Relaxed structures from a DFT study of one Pt atom on free-standing monolayer 1H-MoSe2 with two neighbouring empty Se columns

They can include metastable forms and reference structures, such as a clean host or a free molecule. Learned potentials proposed many of the starting structures, and made any amorphous part.

A slab (Mo27PtSe50), relaxed in r2SCAN+rVV10:
78
Lattice="14.8664 8.5831 0 -14.8664 8.5831 0 0 0 17" pbc="T T F"
Se 0.76 0.479 6.705
Se 4.213 4.431 6.709
Se 0.883 4.071 6.843
Se -2.389 4.34 6.755
Se 7.518 4.344 6.81
Se -5.75 4.355 6.805
Se -0.779 7.142 6.791
Se 2.524 7.143 6.796
Se -10.925 7.198 6.773
Se -4.132 7.199 6.808
Se 5.896 7.243 6.775
Se 9.25 7.223 6.798
Se -2.436 10.023 6.794
Se 0.864 9.997 6.781
Se 4.186 10.039 6.765
Se -5.762 10.055 6.814
Se 7.547 10.081 6.775
Se 10.974 10.077 6.807
Se -4.028 12.907 6.801
Se -0.74 12.903 6.752
Se 2.443 12.894 6.758
Se 5.786 12.923 6.795
Se -2.237 15.778 6.773
Se -7.53 7.253 6.866
Se -9.158 10.091 6.868
Mo 5.86 5.351 8.434
Mo -12.789 7.633 8.382
Mo 0.866 8.104 8.44
Mo 4.2 8.145 8.429
Mo 7.562 8.182 8.432
Mo 10.95 8.156 8.442
Mo -0.77 10.974 8.442
Mo 2.514 10.962 8.43
Mo 5.841 10.992 8.429
Mo 9.195 11.022 8.443
Mo 4.058 13.835 8.43
Mo -5.669 13.889 8.444
Mo -2.334 13.854 8.449
Mo 0.835 13.855 8.439
Mo -0.415 16.257 8.441
Mo 0.115 2.259 8.462
Mo -2.215 2.55 8.452
Mo 4.226 2.708 8.504
Mo -0.751 5.237 8.45
Mo 2.6 5.224 8.452
Mo -7.436 5.301 8.46
Mo -4.098 5.296 8.455
Mo -2.44 8.119 8.454
Mo -9.232 8.161 8.545
Mo -5.79 8.162 8.479
Mo -7.397 11.015 8.472
Mo -4.076 10.993 8.458
Pt -11.749 9.481 9.668
Se 0.881 4.098 10.057
Se -5.746 4.336 10.099
Se -2.386 4.34 10.149
Se 7.519 4.375 10.089
Se -0.769 7.146 10.103
Se -7.483 7.208 10.128
Se -4.11 7.19 10.117
Se 2.534 7.162 10.084
Se 9.243 7.233 10.078
Se 5.894 7.253 10.087
Se -2.422 10.027 10.109
Se 0.874 10.001 10.093
Se 4.188 10.038 10.09
Se -5.746 10.067 10.129
Se 7.537 10.076 10.092
Se 10.966 10.074 10.084
Se -4.029 12.919 10.097
Se -0.731 12.903 10.132
Se 2.445 12.878 10.106
Se 5.77 12.898 10.079
Se -2.246 15.786 10.116
Se 4.231 4.473 10.188
Se -10.908 7.069 10.189
Se -9.097 10.131 10.186
Se 0.646 0.555 10.295

A slab (Mo27PtSe50), relaxed in r2SCAN+rVV10:
78
Lattice="14.8664 8.5831 0 -14.8664 8.5831 0 0 0 17" pbc="T T F"
Se 0.611 0.522 6.669
Se -2.451 4.379 6.721
Se -8.936 10.034 6.737
Se 0.803 4.08 6.849
Se 4.205 4.225 6.843
Se -5.778 4.338 6.8
Se -0.749 7.144 6.808
Se -7.441 7.206 6.822
Se -4.084 7.205 6.787
Se 5.858 7.18 6.812
Se 9.21 7.223 6.801
Se -10.966 7.393 6.849
Se -5.664 10.05 6.783
Se -2.364 10.031 6.793
Se 0.924 9.988 6.827
Se 4.165 10.025 6.827
Se 7.476 10.074 6.798
Se 10.885 10.064 6.771
Se -7.318 12.924 6.801
Se -4.012 12.905 6.786
Se -0.687 12.922 6.794
Se 2.467 12.997 6.818
Se 5.727 12.971 6.836
Se -2.277 15.76 6.762
Se 2.542 7.021 6.872
Mo -0.085 2.25 8.417
Mo -2.377 2.582 8.415
Mo -4.123 5.309 8.442
Mo 10.918 8.153 8.429
Mo -4.014 10.994 8.445
Mo 9.15 11.007 8.439
Mo -2.347 13.845 8.444
Mo -5.657 13.882 8.44
Mo -0.452 16.263 8.436
Mo 2.53 5.073 8.526
Mo -0.812 5.231 8.457
Mo -7.435 5.292 8.461
Mo 5.887 5.27 8.467
Mo -12.796 7.923 8.483
Mo -2.408 8.124 8.457
Mo 0.9 8.065 8.481
Mo 4.192 8.09 8.481
Mo -9.062 8.237 8.483
Mo -5.726 8.153 8.451
Mo 7.521 8.162 8.451
Mo -10.373 10.957 8.538
Mo -7.287 11.01 8.451
Mo -0.721 10.974 8.464
Mo 2.526 11.008 8.482
Mo 5.805 11.017 8.467
Mo 0.852 13.963 8.477
Mo 4.053 13.979 8.484
Pt 2.357 1.83 9.385
Se 0.758 4.07 10.129
Se -5.761 4.326 10.096
Se -2.46 4.346 10.148
Se -0.771 7.137 10.122
Se 2.541 7.058 10.127
Se -7.41 7.201 10.105
Se -4.087 7.194 10.113
Se 5.887 7.184 10.121
Se 9.227 7.226 10.076
Se -10.917 7.389 10.105
Se -2.379 10.032 10.116
Se 0.909 9.997 10.126
Se 4.177 10.031 10.128
Se -5.652 10.051 10.113
Se 7.501 10.071 10.107
Se 10.908 10.058 10.084
Se -7.293 12.928 10.104
Se -4.014 12.91 10.097
Se -0.709 12.925 10.131
Se 5.745 12.965 10.106
Se -2.295 15.76 10.104
Se 4.279 4.274 10.179
Se -8.878 10.036 10.223
Se 2.465 12.994 10.152
Se 0.332 0.543 10.331

A slab (Mo27PtSe50), relaxed in r2SCAN+rVV10:
78
Lattice="14.8664 8.5831 0 -14.8664 8.5831 0 0 0 17" pbc="T T F"
Se 4.226 4.431 6.73
Se 0.663 0.485 6.762
Se -5.762 4.35 6.85
Se -2.446 4.395 6.79
Se -10.925 7.203 6.82
Se -4.132 7.218 6.838
Se -0.782 7.163 6.839
Se 5.897 7.242 6.841
Se -2.416 10.028 6.838
Se 0.886 9.994 6.844
Se 4.186 10.025 6.839
Se -9.039 10.09 6.828
Se -5.724 10.064 6.836
Se 7.533 10.079 6.844
Se 10.939 10.07 6.845
Se -4.021 12.907 6.844
Se -0.733 12.888 6.808
Se 2.462 12.895 6.822
Se -2.253 15.764 6.824
Se 0.795 4.085 6.877
Se 7.541 4.375 6.853
Se 2.525 7.108 6.872
Se -7.505 7.224 6.876
Se 9.248 7.23 6.863
Se 5.77 12.914 6.854
Pt 2.497 1.498 8.501
Mo -0.034 2.314 8.499
Mo -2.341 2.615 8.499
Mo 4.416 2.751 8.5
Mo 2.588 5.154 8.5
Mo -7.445 5.29 8.5
Mo -4.129 5.332 8.5
Mo -0.802 5.265 8.5
Mo 5.89 5.349 8.5
Mo -12.756 7.598 8.498
Mo -2.445 8.129 8.5
Mo 0.866 8.097 8.5
Mo 4.202 8.125 8.5
Mo -9.211 8.197 8.5
Mo -5.784 8.17 8.5
Mo 7.557 8.182 8.5
Mo 10.951 8.164 8.5
Mo -7.348 11.025 8.5
Mo -4.055 10.995 8.5
Mo -0.758 10.962 8.5
Mo 2.527 10.963 8.5
Mo 5.832 10.993 8.5
Mo 9.186 11.022 8.5
Mo -2.339 13.836 8.499
Mo 0.845 13.827 8.499
Mo -5.652 13.885 8.5
Mo 4.07 13.858 8.5
Mo -0.421 16.196 8.498
Se 0.795 4.084 10.121
Se 7.541 4.375 10.146
Se 2.525 7.107 10.128
Se -7.505 7.224 10.124
Se 9.249 7.23 10.136
Se 5.769 12.915 10.146
Se 0.662 0.485 10.235
Se -5.762 4.35 10.15
Se -2.445 4.394 10.209
Se -10.926 7.204 10.178
Se -4.132 7.218 10.162
Se -0.782 7.163 10.161
Se 5.897 7.242 10.159
Se -2.416 10.028 10.162
Se 0.886 9.994 10.156
Se 4.186 10.025 10.162
Se -9.039 10.09 10.171
Se -5.724 10.064 10.163
Se 7.533 10.079 10.157
Se 10.94 10.07 10.155
Se -4.02 12.907 10.155
Se -0.732 12.888 10.191
Se 2.462 12.895 10.177
Se -2.252 15.764 10.173
Se 4.226 4.432 10.27

A slab (Mo27PtSe50), relaxed in r2SCAN+rVV10:
78
Lattice="14.8664 8.5831 0 -14.8664 8.5831 0 0 0 17" pbc="T T F"
Se -2.406 15.699 6.645
Se -5.812 4.331 6.944
Se -2.476 4.292 6.927
Se 0.835 4.283 6.93
Se 7.436 4.302 6.923
Se -4.164 7.177 6.935
Se 2.497 7.162 6.947
Se 5.802 7.163 6.93
Se 9.153 7.194 6.91
Se -5.807 10.018 6.934
Se -2.474 9.999 6.925
Se 0.842 9.994 6.945
Se 4.127 10.028 6.935
Se 7.414 10.041 6.915
Se 10.743 10.055 6.853
Se -4.125 12.852 6.879
Se -0.768 12.86 6.87
Se 2.437 12.904 6.923
Se 4.111 4.273 6.97
Se -0.828 7.12 6.974
Se -10.953 7.209 7.005
Se -7.516 7.186 6.951
Se -12.57 9.906 6.988
Se -9.145 10.018 6.958
Se 5.723 12.921 6.95
Mo -0.367 15.869 8.098
Mo 10.881 8.183 8.496
Mo -5.733 13.845 8.547
Mo -2.436 13.818 8.478
Mo -2.607 2.434 8.578
Mo 4.085 2.362 8.625
Mo -0.809 5.198 8.632
Mo -7.479 5.274 8.597
Mo -4.138 5.279 8.588
Mo 2.481 5.276 8.62
Mo 5.796 5.256 8.587
Mo -9.173 8.13 8.621
Mo -5.823 8.12 8.599
Mo -2.504 8.105 8.598
Mo 0.839 8.1 8.608
Mo 4.155 8.123 8.597
Mo 7.473 8.129 8.566
Mo -0.815 10.949 8.582
Mo -7.452 10.982 8.591
Mo -4.126 10.978 8.573
Mo 2.478 10.966 8.606
Mo 5.768 10.992 8.59
Mo 9.078 10.973 8.562
Mo 0.812 13.838 8.589
Mo 4.046 13.859 8.611
Mo 0.908 2.534 8.689
Mo -12.678 8.027 8.667
Pt -0.739 0.935 9.152
Se -2.063 15.844 10.012
Se -5.802 4.302 10.226
Se 7.474 4.326 10.227
Se 5.834 7.169 10.239
Se 9.222 7.2 10.167
Se -5.788 10.041 10.242
Se -2.483 10.022 10.243
Se 7.441 10.028 10.23
Se 10.752 10.004 10.24
Se -4.072 12.923 10.196
Se -0.823 12.894 10.227
Se -2.504 4.255 10.265
Se 4.147 4.296 10.253
Se -0.839 7.146 10.252
Se -10.911 7.177 10.266
Se -7.495 7.175 10.26
Se -4.165 7.167 10.259
Se 2.51 7.182 10.27
Se -12.466 9.958 10.329
Se -9.109 10.034 10.264
Se 0.827 10.01 10.256
Se 4.14 10.028 10.26
Se 2.437 12.901 10.291
Se 5.737 12.906 10.25
Se 0.851 4.339 10.355

A slab (Mo27PtSe50), relaxed in r2SCAN+rVV10:
78
Lattice="14.8664 8.5831 0 -14.8664 8.5831 0 0 0 17" pbc="T T F"
Se -2.443 4.45 6.72
Se -10.899 7.18 6.718
Se 2.505 12.891 6.742
Se 0.868 0.604 6.816
Se 0.742 4.154 6.785
Se -5.749 4.324 6.803
Se 4.13 4.266 6.788
Se 7.496 4.352 6.8
Se 2.52 7.086 6.798
Se -7.502 7.207 6.782
Se -4.149 7.242 6.763
Se -0.793 7.208 6.774
Se 5.883 7.174 6.804
Se 0.895 10.001 6.77
Se 4.197 9.994 6.78
Se 7.547 10.032 6.814
Se -9.171 10.055 6.783
Se -5.786 10.082 6.764
Se -2.441 10.063 6.758
Se -4.027 12.94 6.799
Se -0.687 12.902 6.77
Se 5.795 12.881 6.787
Se -2.169 15.783 6.846
Se 9.295 7.243 6.863
Se 10.988 10.09 6.919
Mo 4.079 2.402 8.433
Mo 2.484 5.148 8.446
Mo -7.438 5.284 8.43
Mo 5.812 5.259 8.444
Mo -4.128 5.366 8.438
Mo -12.641 7.684 8.406
Mo 0.873 8.111 8.431
Mo 4.188 8.088 8.441
Mo -9.207 8.164 8.421
Mo -5.817 8.181 8.416
Mo -2.468 8.172 8.422
Mo -7.448 11.002 8.427
Mo -4.097 11.007 8.424
Mo -0.755 10.961 8.427
Mo 2.538 10.956 8.431
Mo 5.837 10.964 8.445
Mo 0.94 13.844 8.443
Mo 4.104 13.846 8.427
Mo -0.247 16.171 8.446
Mo 0.158 2.488 8.53
Mo -2.335 2.792 8.535
Mo -0.817 5.332 8.458
Mo 7.55 8.13 8.474
Mo 9.173 11.016 8.479
Mo -2.308 13.824 8.455
Mo -5.683 13.88 8.461
Mo 10.968 8.142 8.569
Pt 13.37 9.307 9.736
Se 4.127 4.249 10.095
Se 7.48 4.324 10.088
Se -5.768 4.367 10.092
Se 2.514 7.1 10.076
Se -10.895 7.185 10.107
Se -7.502 7.22 10.058
Se -0.799 7.243 10.096
Se 5.853 7.162 10.103
Se 9.225 7.196 10.142
Se -4.159 7.268 10.083
Se -9.173 10.046 10.069
Se 0.892 10.003 10.085
Se 4.183 9.999 10.096
Se 7.512 10.045 10.12
Se -5.788 10.071 10.077
Se -2.443 10.059 10.085
Se -4.034 12.89 10.089
Se -0.673 12.862 10.112
Se 2.517 12.884 10.122
Se 5.789 12.897 10.078
Se 1.117 0.679 10.169
Se 0.764 4.223 10.161
Se -2.473 4.543 10.208
Se 10.902 10.15 10.201
Se -2.24 15.584 10.282
